Relaxed structures: Ia-3 La2O3(110) on Pnma Sb2S3(100)

2 cells of La2O3(110) on 4 of Sb2S3(100), with [001] along [001]; the film is strained by −1.0% and −4.2% in the plane and +2.7% along its normal. The learned potential PET-MAD placed the film on the substrate, for up to three pairs of terminations. DFT then relaxed up to 6 Å on each side of the interface, with the rest of the substrate held and the rest of the film rigid, and the same atoms of each slab alone.

The strained slab of Ia-3 La2O3(110) alone (80 La and 120 O atoms), relaxed in r2SCAN+rVV10:
200
Lattice="0 11.2201 0 -15.3554 0 0 0 0 32" pbc="T T F"
O -2.709 0.218 6.564
O -14.374 0.519 6.625
La -4.915 4.644 6.611
O -10.386 5.828 6.564
O -6.697 6.129 6.625
La -12.593 10.254 6.611
O -2.921 3.537 6.827
La -8.52 4.541 6.833
O -14.162 5.43 6.757
O -10.599 9.147 6.826
La -0.843 10.152 6.833
O -6.484 11.04 6.757
La -0.833 4.526 6.863
La -8.511 10.137 6.863
O -10.192 2.94 7.143
La -12.111 4.446 7.062
O -2.514 8.55 7.143
La -4.433 10.056 7.062
O -6.476 3.235 7.234
O -14.154 8.845 7.234
La -2.624 1.728 8.381
La -10.302 7.339 8.38
O -8.715 0.344 8.604
O -0.573 3.086 8.599
O -1.037 5.954 8.604
O -8.251 8.697 8.598
La -6.587 1.4 8.718
O -4.57 5.595 8.664
La -14.264 7.01 8.717
O -12.247 11.205 8.664
La -14.282 1.368 8.812
La -6.604 6.978 8.812
O -0.965 0.003 8.928
O -4.485 0.366 8.903
O -8.643 5.614 8.928
O -12.163 5.976 8.903
O -12.632 3.054 8.958
O -4.954 8.664 8.958
La -10.606 1.716 9.079
La -2.928 7.326 9.079
O -6.591 3.046 10.54
O -14.269 8.656 10.54
O -2.916 2.833 10.607
La -1.019 4.416 10.602
O -10.594 8.442 10.607
La -8.697 10.026 10.602
O -10.288 3.297 10.815
La -4.682 4.46 10.847
O -2.61 8.907 10.815
La -12.359 10.07 10.847
O -6.746 0.074 10.894
La -12.342 4.518 10.861
O -14.424 5.684 10.894
La -4.664 10.128 10.861
O -14.106 0.504 11.087
La -8.335 4.55 11.113
O -6.429 6.115 11.087
La -0.658 10.159 11.113
O -10.43 0.274 11.177
O -2.752 5.884 11.177
La -6.43 1.687 12.643
La -14.107 7.297 12.643
O -12.548 2.988 12.745
O -4.87 8.598 12.745
O -4.389 0.326 12.798
O -0.722 3.388 12.765
O -12.067 5.936 12.798
O -8.4 8.998 12.765
La -10.438 1.951 12.904
La -2.762 2.036 12.91
La -10.44 7.646 12.91
La -2.761 7.561 12.904
O -1.134 0.323 13.017
O -8.812 5.933 13.017
O -8.335 2.984 13.065
O -4.808 3.397 13.05
O -0.657 8.594 13.065
O -12.486 9.007 13.05
La -14.448 1.678 13.169
La -6.77 7.288 13.169
O -10.425 0.306 14.657
O -6.761 0.514 14.737
La -12.529 4.544 14.7
O -2.747 5.916 14.657
O -14.439 6.124 14.737
La -4.851 10.154 14.7
O -14.14 0.076 14.901
O -6.463 5.686 14.901
O -10.586 3.296 15.031
La -8.521 4.487 14.966
La -0.844 4.489 14.963
O -2.908 8.906 15.031
La -8.522 10.099 14.963
La -0.843 10.097 14.966
O -2.603 2.856 15.189
La -4.513 4.44 15.232
O -10.281 8.466 15.189
La -12.191 10.05 15.232
O -14.299 3.065 15.27
O -6.621 8.675 15.27
La -10.272 1.69 16.76
La -2.595 7.3 16.76
O -1.032 0.383 16.862
O -8.23 3.042 16.913
O -12.238 5.59 16.882
O -8.71 5.993 16.862
O -0.552 8.652 16.913
O -4.56 11.2 16.882
La -6.605 1.333 17.021
La -14.289 1.423 17.023
La -14.282 6.943 17.021
La -6.612 7.033 17.023
O -4.979 3.048 17.134
O -12.657 8.658 17.134
O -12.178 0.391 17.179
O -0.965 5.585 17.166
O -4.5 6.001 17.179
O -8.643 11.195 17.166
La -2.935 1.689 17.287
La -10.613 7.299 17.287
O -14.262 3.066 18.775
La -8.688 4.427 18.817
O -6.585 8.676 18.775
La -1.01 10.037 18.817
O -10.599 2.853 18.857
O -2.922 8.463 18.857
O -2.622 3.299 19.018
O -10.3 8.909 19.018
O -14.426 0.076 19.148
La -12.359 4.491 19.08
La -4.681 4.499 19.081
O -6.748 5.686 19.148
La -12.359 10.109 19.081
La -4.681 10.101 19.08
O -6.44 0.513 19.305
La -0.675 4.55 19.347
O -14.117 6.123 19.305
La -8.353 10.161 19.347
O -2.779 0.306 19.384
O -10.457 5.916 19.384
La -14.108 1.716 20.869
La -6.43 7.327 20.869
O -12.055 0.339 20.988
O -4.862 2.973 20.951
O -8.371 3.355 20.958
O -4.377 5.949 20.988
O -12.54 8.583 20.951
O -0.693 8.965 20.958
La -2.747 1.946 21.121
La -10.445 2.034 21.124
La -10.424 7.556 21.121
La -2.768 7.644 21.124
O -8.808 0.337 21.231
O -1.13 5.947 21.231
O -0.659 3.007 21.302
O -12.484 3.435 21.301
O -8.337 8.617 21.302
O -4.807 9.045 21.301
La -6.767 1.656 21.353
La -14.445 7.266 21.353
O -2.725 0.305 22.9
O -14.4 0.499 22.918
La -4.811 4.537 22.879
O -10.403 5.915 22.9
O -6.722 6.109 22.918
La -12.488 10.147 22.879
La -8.511 4.483 23.139
La -0.833 10.093 23.139
O -6.489 0.131 23.19
O -2.915 3.232 23.241
O -14.167 5.741 23.19
O -10.593 8.842 23.241
La -0.892 4.497 23.274
La -8.569 10.108 23.274
O -10.277 2.829 23.417
O -2.599 8.439 23.417
O -6.592 3.062 23.515
La -12.221 4.436 23.539
O -14.27 8.672 23.515
La -4.544 10.047 23.539
O -0.488 2.869 24.828
O -8.166 8.479 24.828
O -12.099 0.045 24.922
La -2.493 1.585 24.901
O -4.421 5.655 24.922
La -10.171 7.196 24.901
O -8.653 0.579 25.102
La -14.265 1.283 25.126
La -6.578 1.464 25.124
O -0.976 6.189 25.102
La -6.587 6.893 25.126
La -14.255 7.074 25.124
O -12.574 2.924 25.232
O -8.565 5.521 25.241
O -4.897 8.534 25.232
O -0.887 11.131 25.241
O -4.558 0.622 25.301
O -12.236 6.232 25.301
La -10.655 1.667 25.389
La -2.977 7.277 25.389

The interface (80 La, 120 O, 96 S and 64 Sb atoms), relaxed in r2SCAN+rVV10:
360
Lattice="0 11.2201 0 -15.3554 0 0 0 0 56" pbc="T T F"
S -14.405 2.081 6.769
S -10.566 2.081 6.769
S -6.727 2.081 6.769
S -2.888 2.081 6.769
Sb -12.484 0.428 7.458
Sb -8.645 0.428 7.458
Sb -4.806 0.428 7.458
Sb -0.967 0.428 7.458
S -12.484 4.945 7.51
S -8.645 4.945 7.51
S -4.806 4.945 7.51
S -0.968 4.945 7.51
S -14.4 9.772 8.585
S -10.561 9.772 8.585
S -6.722 9.772 8.585
S -2.883 9.772 8.585
Sb -14.404 3.829 8.697
Sb -10.565 3.829 8.697
Sb -6.726 3.829 8.697
Sb -2.887 3.829 8.697
Sb -12.48 7.598 9.446
Sb -8.642 7.598 9.446
Sb -4.803 7.598 9.446
Sb -0.964 7.598 9.446
S -12.481 1.307 9.729
S -8.642 1.307 9.729
S -4.803 1.307 9.729
S -0.964 1.307 9.729
S -14.401 6.249 10.48
S -10.563 6.249 10.48
S -6.724 6.249 10.48
S -2.885 6.249 10.48
Sb -14.407 10.801 10.821
Sb -10.568 10.801 10.821
Sb -6.729 10.801 10.821
Sb -2.89 10.801 10.821
S -12.482 9.023 11.497
S -8.643 9.023 11.497
S -4.805 9.023 11.497
S -0.966 9.023 11.497
S -14.396 3.47 12.499
S -10.557 3.47 12.499
S -6.718 3.47 12.499
S -2.879 3.47 12.499
Sb -12.476 5.224 13.152
Sb -8.637 5.224 13.152
Sb -4.799 5.224 13.152
Sb -0.96 5.224 13.152
S -12.476 0.681 13.423
S -8.637 0.681 13.423
S -4.799 0.681 13.423
S -0.96 0.681 13.423
S -14.396 6.979 14.272
S -10.557 6.979 14.272
S -6.718 6.979 14.272
S -2.879 6.979 14.272
Sb -14.396 1.948 14.517
Sb -10.557 1.948 14.517
Sb -6.718 1.948 14.517
Sb -2.879 1.948 14.517
Sb -12.476 9.272 15.172
Sb -8.637 9.272 15.172
Sb -4.799 9.272 15.172
Sb -0.96 9.272 15.172
S -12.476 4.241 15.417
S -8.637 4.241 15.417
S -4.799 4.241 15.417
S -0.96 4.241 15.417
S -14.396 10.539 16.266
S -10.557 10.539 16.266
S -6.718 10.539 16.266
S -2.879 10.539 16.266
Sb -14.396 5.997 16.538
Sb -10.557 5.997 16.538
Sb -6.718 5.997 16.538
Sb -2.879 5.997 16.538
S -12.476 7.751 17.19
S -8.637 7.751 17.19
S -4.799 7.751 17.19
S -0.96 7.751 17.19
S -14.396 2.14 18.221
S -10.557 2.14 18.221
S -6.718 2.14 18.221
S -2.879 2.14 18.221
Sb -12.476 0.387 18.873
Sb -8.637 0.387 18.873
Sb -4.799 0.387 18.873
Sb -0.96 0.387 18.873
S -12.476 4.929 19.145
S -8.637 4.929 19.145
S -4.799 4.929 19.145
S -0.96 4.929 19.145
S -14.396 9.851 19.993
S -10.557 9.851 19.993
S -6.718 9.851 19.993
S -2.879 9.851 19.993
Sb -14.396 3.662 20.238
Sb -10.557 3.662 20.238
Sb -6.718 3.662 20.238
Sb -2.879 3.662 20.238
Sb -12.476 7.558 20.894
Sb -8.637 7.558 20.894
Sb -4.799 7.558 20.894
Sb -0.96 7.558 20.894
S -12.476 1.369 21.139
S -8.637 1.369 21.139
S -4.799 1.369 21.139
S -0.96 1.369 21.139
S -14.396 6.291 21.987
S -10.557 6.291 21.987
S -6.718 6.291 21.987
S -2.879 6.291 21.987
Sb -14.396 10.834 22.259
Sb -10.557 10.834 22.259
Sb -6.718 10.834 22.259
Sb -2.879 10.834 22.259
S -12.476 9.08 22.912
S -8.637 9.08 22.912
S -4.799 9.08 22.912
S -0.96 9.08 22.912
S -14.318 3.449 23.876
S -10.624 3.53 24.002
S -6.613 3.463 23.967
S -3.021 3.531 24.045
Sb -12.515 5.124 24.538
Sb -4.824 5.149 24.757
Sb -8.741 5.524 24.757
Sb -1.125 5.493 24.753
S -4.748 0.575 24.909
S -12.399 0.66 24.869
S -8.692 0.806 24.896
S -1.011 0.797 24.884
S -6.882 7.404 25.47
S -2.816 7.04 25.696
S -14.492 7.109 25.699
S -10.468 7.118 25.671
Sb -2.896 1.94 26.018
Sb -10.56 1.995 26.029
Sb -14.501 2.221 25.993
Sb -6.88 2.161 26.014
Sb -8.579 8.988 26.376
Sb -4.757 9.649 26.416
Sb -12.454 9.846 26.465
Sb -0.96 9.385 26.621
S -0.915 4.032 26.839
S -8.566 4.126 26.887
S -12.578 4.317 26.9
S -4.875 4.263 27.127
S -6.648 10.5 27.684
S -14.444 10.645 27.748
S -2.884 10.632 27.81
Sb -14.321 6.133 27.893
S -10.839 10.811 27.959
Sb -6.637 6.046 28.081
Sb -10.526 6.29 28.405
Sb -2.763 6.269 28.367
S -8.704 7.939 28.669
S -0.88 7.965 28.741
S -4.728 7.62 28.846
S -12.551 7.714 28.784
O -6.791 5.223 29.926
O -2.706 5.672 30.449
O -10.4 6.086 30.44
La -0.703 4.186 30.46
La -8.378 10.302 30.499
La -4.794 10.616 30.588
O -2.779 0.773 30.742
O -14.118 3.072 30.717
La -12.442 10.362 30.731
La -4.725 4.544 30.793
La -12.559 4.726 30.797
O -6.877 0.695 30.933
O -6.463 9.052 30.94
La -1.237 10.213 30.939
O -14.503 11.133 30.872
La -8.832 4.282 30.999
O -10.849 3.273 31.102
O -14.732 5.812 31.11
O -10.337 11.168 31.211
O -3.275 9.073 31.301
O -4.797 3.091 32.448
La -6.827 7.442 32.401
O -12.412 8.679 32.363
La -14.558 1.613 32.511
O -1.192 3.321 32.492
O -4.909 5.962 32.533
O -8.779 8.877 32.507
La -2.812 7.327 32.611
O -0.784 8.488 32.632
O -8.49 2.862 32.736
La -10.516 7.289 32.669
La -10.572 1.638 32.781
O -8.58 5.778 32.812
O -12.605 0.424 32.882
La -2.898 1.599 32.87
O -12.277 5.629 32.931
O -4.698 0.062 33.006
La -14.229 7.219 32.966
O -1.018 0.212 33.112
La -6.557 1.567 33.068
La -4.623 4.515 34.54
La -12.263 10.036 34.548
O -2.608 5.836 34.638
O -6.56 8.275 34.603
O -3.048 8.726 34.614
O -10.238 0.168 34.745
O -14.272 2.769 34.663
O -10.713 3.188 34.691
La -0.955 4.138 34.796
La -8.628 4.218 34.795
La -8.626 9.69 34.785
La -0.946 9.769 34.79
O -14.681 5.835 34.907
O -10.641 8.276 34.882
O -14.183 8.757 34.948
O -7.006 0.163 34.961
O -3.049 2.851 35.017
O -6.531 3.196 34.979
La -4.954 10.046 35.031
La -12.646 4.465 35.061
O -0.928 0.229 36.545
O -8.605 5.839 36.545
O -12.619 0.021 36.625
La -10.709 1.601 36.588
O -4.941 5.631 36.625
La -3.031 7.211 36.588
O -4.643 0.459 36.789
O -12.321 6.069 36.789
La -14.38 1.656 36.851
La -6.701 1.658 36.854
O -8.766 2.85 36.92
La -14.379 7.268 36.854
La -6.702 7.266 36.851
O -1.089 8.46 36.92
La -2.694 1.705 37.12
O -0.783 3.29 37.077
La -10.371 7.316 37.12
O -8.461 8.9 37.077
O -12.479 3.08 37.158
O -4.802 8.69 37.158
La -8.453 4.455 38.648
La -0.775 10.065 38.648
O -6.89 0.152 38.75
O -10.418 0.555 38.77
O -6.41 3.103 38.801
O -14.568 5.762 38.75
O -2.74 6.165 38.77
O -14.088 8.713 38.801
La -12.47 4.723 38.911
La -4.785 4.812 38.909
La -4.792 10.333 38.911
La -12.463 10.422 38.909
O -3.159 3.098 39.022
O -10.837 8.708 39.022
O -2.68 0.144 39.068
O -14.501 0.56 39.054
O -10.358 5.754 39.068
O -6.823 6.17 39.054
La -1.115 4.456 39.175
La -8.793 10.066 39.175
La -6.868 1.718 40.705
O -12.443 3.08 40.663
O -8.78 3.292 40.745
La -14.546 7.328 40.705
O -4.765 8.69 40.663
O -1.102 8.903 40.745
O -0.802 2.846 40.906
O -8.48 8.456 40.906
O -4.928 0.46 41.036
La -2.862 1.646 40.969
La -10.539 1.654 40.968
O -12.606 6.07 41.036
La -10.539 7.256 40.969
La -2.862 7.265 40.968
O -12.298 0.022 41.193
La -14.211 1.595 41.235
O -4.62 5.633 41.193
La -6.533 7.205 41.235
O -8.637 0.229 41.272
O -0.959 5.839 41.272
La -12.288 4.459 42.763
La -4.61 10.069 42.763
O -2.569 0.209 42.919
O -6.58 2.757 42.886
O -3.05 3.158 42.865
O -10.247 5.819 42.919
O -14.258 8.367 42.886
O -10.728 8.768 42.865
La -8.62 4.11 43.031
La -0.941 4.194 43.025
La -0.943 9.72 43.031
La -8.619 9.804 43.025
O -14.67 0.212 43.137
O -6.992 5.822 43.137
O -10.666 2.749 43.171
O -14.193 3.162 43.186
O -2.988 8.359 43.171
O -6.515 8.772 43.186
La -4.95 4.467 43.289
La -12.628 10.077 43.289
O -4.955 0.03 44.825
O -8.633 0.255 44.75
La -3.042 1.595 44.81
O -12.632 5.64 44.825
O -0.956 5.865 44.75
La -10.719 7.205 44.81
O -12.316 0.46 45.034
O -4.638 6.07 45.034
La -14.396 1.631 45.063
La -6.7 1.675 45.074
O -1.094 2.838 45.111
La -6.718 7.24 45.063
La -14.377 7.285 45.074
O -8.772 8.448 45.111
La -10.373 1.721 45.312
O -8.468 3.304 45.326
La -2.695 7.331 45.312
O -0.79 8.914 45.326
O -4.796 3.099 45.382
O -12.474 8.71 45.382
La -0.784 4.427 46.838
La -8.462 10.037 46.838
O -14.575 0.17 47.008
O -2.723 0.506 46.964
O -14.106 3.086 46.963
O -6.898 5.78 47.008
O -10.401 6.116 46.964
O -6.428 8.696 46.963
La -12.447 4.752 47.089
La -4.77 10.362 47.089
La -4.806 4.723 47.196
La -12.483 10.333 47.196
O -10.351 0.181 47.316
O -6.802 0.549 47.251
O -10.804 3.042 47.339
O -2.674 5.791 47.316
O -14.48 6.159 47.251
O -3.127 8.652 47.339
La -8.734 4.393 47.543
La -1.056 10.003 47.543
O -4.894 2.939 48.704
O -12.572 8.549 48.704
O -1.183 3.245 48.781
O -8.86 8.855 48.781
La -14.626 1.712 48.853
La -6.948 7.322 48.853
La -2.849 1.61 49.026
La -10.527 7.22 49.026
La -10.548 1.591 49.073
O -8.465 2.575 49.135
La -2.87 7.201 49.073
O -0.787 8.185 49.135
O -12.575 0.724 49.169
O -4.897 6.334 49.169
O -4.677 0.004 49.262
O -0.982 0.306 49.32
La -6.452 1.49 49.319
O -12.355 5.614 49.262
O -8.66 5.916 49.32
La -14.13 7.1 49.319

The strained slab of Ia-3 La2O3(110) alone (80 La and 120 O atoms), relaxed in r2SCAN+rVV10:
200
Lattice="0 11.2201 0 -15.3554 0 0 0 0 32" pbc="T T F"
La -0.727 4.498 6.602
La -8.406 10.107 6.602
O -2.818 0.624 6.725
O -14.157 3.262 6.747
O -6.834 5.565 6.681
O -10.494 6.234 6.725
O -6.48 8.872 6.747
O -14.512 11.176 6.681
La -12.482 4.907 6.837
La -4.806 10.516 6.837
O -10.399 0.006 6.897
La -4.798 4.737 6.884
O -2.72 5.616 6.898
La -12.477 10.347 6.884
O -6.968 0.485 7.062
La -8.892 4.576 7.088
O -14.645 6.096 7.061
La -1.215 10.185 7.088
O -10.91 3.332 7.184
O -3.233 8.941 7.185
La -14.53 1.732 8.437
La -6.852 7.342 8.438
O -4.791 3.107 8.48
O -12.469 8.717 8.48
O -1.104 3.347 8.563
O -8.781 8.957 8.564
La -10.492 1.67 8.719
La -2.814 7.28 8.719
O -12.577 0.436 8.8
La -2.876 1.689 8.824
O -8.468 2.926 8.751
O -4.899 6.046 8.801
La -10.553 7.299 8.824
O -0.79 8.536 8.751
O -4.657 0.065 9.058
O -0.985 0.256 9.081
La -6.564 1.632 9.113
O -12.334 5.675 9.058
O -8.663 5.866 9.082
La -14.241 7.243 9.113
La -4.599 4.503 10.629
La -12.277 10.114 10.629
O -14.25 2.73 10.693
O -10.722 3.159 10.706
O -6.572 8.34 10.694
O -3.044 8.769 10.707
O -10.246 0.214 10.755
O -2.569 5.823 10.756
La -0.937 4.116 10.873
La -8.636 4.211 10.869
La -8.615 9.727 10.873
La -0.958 9.821 10.869
O -7.004 0.218 11.006
O -3.01 2.792 11.03
O -6.519 3.196 11.043
O -14.682 5.828 11.005
O -10.688 8.402 11.03
O -14.196 8.806 11.043
La -12.639 4.453 11.123
La -4.961 10.063 11.123
O -0.925 0.247 12.616
O -8.602 5.857 12.616
O -12.616 0.04 12.695
La -10.706 1.619 12.658
O -4.938 5.65 12.695
La -3.028 7.229 12.658
O -4.64 0.477 12.86
La -14.377 1.674 12.921
La -6.698 1.676 12.924
O -12.318 6.088 12.86
La -14.376 7.286 12.924
La -6.699 7.284 12.921
O -8.763 2.868 12.99
O -1.085 8.478 12.99
O -0.78 3.308 13.148
O -8.458 8.918 13.148
La -2.691 1.724 13.19
O -12.476 3.098 13.228
La -10.368 7.334 13.19
O -4.798 8.708 13.228
La -8.449 4.473 14.718
La -0.772 10.084 14.718
O -6.887 0.171 14.82
O -10.415 0.573 14.84
O -14.565 5.781 14.82
O -2.737 6.183 14.84
O -6.407 3.121 14.872
O -14.085 8.731 14.872
La -12.467 4.741 14.981
La -4.782 4.831 14.979
La -12.46 10.441 14.979
La -4.789 10.351 14.981
O -2.677 0.162 15.138
O -14.498 0.579 15.124
O -3.156 3.116 15.092
O -10.355 5.772 15.138
O -6.82 6.189 15.124
O -10.834 8.726 15.092
La -1.112 4.474 15.246
La -8.79 10.084 15.246
O -12.44 3.098 16.733
O -4.762 8.708 16.733
La -6.865 1.737 16.776
O -8.777 3.311 16.815
La -14.543 7.347 16.776
O -1.099 8.921 16.815
La -10.536 1.673 17.039
La -2.859 1.665 17.04
O -0.799 2.864 16.976
La -10.536 7.275 17.04
La -2.859 7.283 17.039
O -8.477 8.474 16.976
O -4.925 0.478 17.106
O -12.603 6.088 17.106
O -12.295 0.041 17.263
O -8.634 0.248 17.342
La -14.208 1.613 17.305
O -4.617 5.651 17.263
O -0.956 5.858 17.342
La -6.53 7.223 17.305
La -12.285 4.477 18.834
La -4.607 10.087 18.834
O -3.047 3.176 18.935
O -10.725 8.786 18.935
O -2.566 0.228 18.989
O -6.577 2.776 18.956
O -10.244 5.838 18.989
O -14.255 8.386 18.956
La -8.617 4.128 19.101
La -0.938 4.212 19.095
La -0.94 9.738 19.101
La -8.616 9.822 19.095
O -14.667 0.231 19.208
O -10.663 2.767 19.241
O -6.989 5.841 19.208
O -2.985 8.377 19.241
O -14.189 3.18 19.256
O -6.512 8.79 19.256
La -4.947 4.486 19.359
La -12.625 10.096 19.359
O -8.63 0.273 20.82
O -0.953 5.883 20.82
O -4.952 0.048 20.895
La -3.039 1.613 20.881
O -12.629 5.658 20.895
La -10.716 7.223 20.881
O -12.313 0.479 21.105
La -14.393 1.649 21.134
La -6.697 1.693 21.144
O -4.635 6.089 21.105
La -14.374 7.303 21.144
La -6.715 7.259 21.134
O -1.091 2.856 21.181
O -8.769 8.466 21.181
La -10.37 1.74 21.383
O -8.464 3.322 21.396
La -2.692 7.35 21.383
O -0.787 8.932 21.396
O -4.793 3.118 21.452
O -12.471 8.728 21.452
La -0.781 4.445 22.908
La -8.459 10.055 22.908
O -2.72 0.524 23.034
O -14.103 3.104 23.033
O -10.398 6.134 23.034
O -6.425 8.714 23.033
O -14.572 0.189 23.078
O -6.895 5.799 23.078
La -12.444 4.771 23.159
La -4.767 10.38 23.159
O -6.799 0.567 23.321
La -4.803 4.741 23.266
O -14.477 6.177 23.321
La -12.48 10.351 23.266
O -10.348 0.199 23.386
O -10.801 3.06 23.409
O -2.671 5.809 23.386
O -3.123 8.67 23.409
La -8.731 4.412 23.613
La -1.053 10.021 23.613
O -4.891 2.957 24.774
O -12.569 8.567 24.774
La -14.623 1.731 24.923
O -1.18 3.263 24.851
La -6.945 7.341 24.923
O -8.857 8.873 24.851
La -10.544 1.609 25.143
La -2.846 1.628 25.097
La -10.524 7.238 25.097
La -2.867 7.219 25.143
O -12.571 0.743 25.239
O -8.462 2.593 25.205
O -4.894 6.353 25.239
O -0.784 8.203 25.205
O -4.674 0.022 25.332
O -12.352 5.632 25.332
O -0.979 0.324 25.39
La -6.449 1.508 25.389
O -8.657 5.934 25.39
La -14.127 7.118 25.389
